Relaxed structures: PtSTe on MoO3

In the stack, the two sheets are strained by up to about 3% to share a cell.

The stack (Mo20O60Pt12S12Te12), relaxed in r2SCAN+rVV10:
116
Lattice="7.4239 0 0 3.7119 19.4309 0 0 0 26.0606" pbc="T T F"
O 0.926 3.758 7.021
O 4.638 3.758 7.021
O 4.639 7.643 7.017
O 8.351 7.643 7.017
O 4.639 11.53 7.019
O 8.351 11.53 7.019
O 4.64 15.417 7.022
O 8.351 15.417 7.022
O 4.64 19.301 7.02
O 8.352 19.301 7.02
Mo 0.926 3.621 8.684
Mo 4.638 3.621 8.684
Mo 4.64 7.507 8.68
Mo 8.352 7.507 8.68
Mo 4.639 11.395 8.683
Mo 8.351 11.395 8.683
Mo 4.64 15.28 8.685
Mo 8.352 15.28 8.685
Mo 4.64 19.165 8.683
Mo 8.352 19.165 8.683
O 0.927 1.869 8.912
O 4.639 1.869 8.912
O 4.64 5.756 8.913
O 8.352 5.756 8.913
O 4.64 9.642 8.913
O 8.352 9.642 8.913
O 4.639 13.528 8.914
O 8.351 13.528 8.914
O 4.641 17.414 8.915
O 8.353 17.414 8.915
O 2.782 3.874 9.228
O 6.494 3.874 9.228
O 2.785 7.76 9.222
O 6.497 7.76 9.222
O 2.783 11.649 9.225
O 6.495 11.649 9.225
O 6.497 15.533 9.226
O 10.209 15.533 9.226
O 6.497 19.42 9.225
O 10.208 19.42 9.225
O 0.929 0.018 11.071
O 4.641 0.018 11.071
O 0.925 3.907 11.072
O 4.637 3.907 11.072
O 4.643 7.793 11.062
O 8.355 7.793 11.062
O 4.639 11.682 11.075
O 8.351 11.682 11.075
O 4.641 15.565 11.077
O 8.353 15.565 11.077
O 2.782 2.015 11.383
O 6.494 2.015 11.383
O 2.784 5.902 11.379
O 6.496 5.902 11.379
O 2.783 9.793 11.373
O 6.495 9.793 11.373
O 2.785 13.679 11.38
O 6.497 13.679 11.38
O 6.496 17.561 11.375
O 10.208 17.561 11.375
Mo 2.786 0.26 11.587
Mo 6.497 0.26 11.587
Mo 2.78 4.149 11.589
Mo 6.492 4.149 11.589
Mo 2.789 8.038 11.574
Mo 6.501 8.038 11.574
Mo 2.782 11.924 11.591
Mo 6.494 11.924 11.591
Mo 6.497 15.808 11.593
Mo 10.209 15.808 11.593
O 2.814 7.891 13.25
O 6.526 7.891 13.25
O 2.796 0.104 13.263
O 6.508 0.104 13.263
O 2.763 3.999 13.266
O 6.475 3.999 13.266
O 2.77 11.787 13.269
O 6.481 11.787 13.269
O 6.5 15.677 13.272
O 10.212 15.677 13.272
Te 2.162 1.271 16.375
Te 5.874 1.271 16.375
Te 4.028 4.506 16.386
Te 7.74 4.506 16.386
Te 2.152 7.733 16.405
Te 5.864 7.733 16.405
Te 4.03 10.966 16.38
Te 7.742 10.966 16.38
Te 5.874 14.208 16.368
Te 9.586 14.208 16.368
Te 4.025 17.456 16.361
Te 7.737 17.456 16.361
Pt 0.309 0.171 17.846
Pt 4.021 0.171 17.846
Pt 4.022 13.123 17.848
Pt 7.734 13.123 17.848
Pt 5.879 16.363 17.838
Pt 9.591 16.363 17.838
Pt 2.168 3.41 17.859
Pt 5.88 3.41 17.859
Pt 4.014 6.645 17.878
Pt 7.726 6.645 17.878
Pt 2.169 9.887 17.867
Pt 5.881 9.887 17.867
S 4.028 2.317 19.073
S 7.74 2.317 19.073
S 2.157 5.551 19.087
S 5.869 5.551 19.087
S 4.026 8.8 19.086
S 7.738 8.8 19.086
S 5.878 12.04 19.074
S 9.59 12.04 19.074
S 4.023 15.272 19.06
S 7.734 15.272 19.06
S 5.876 18.51 19.063
S 9.588 18.51 19.063
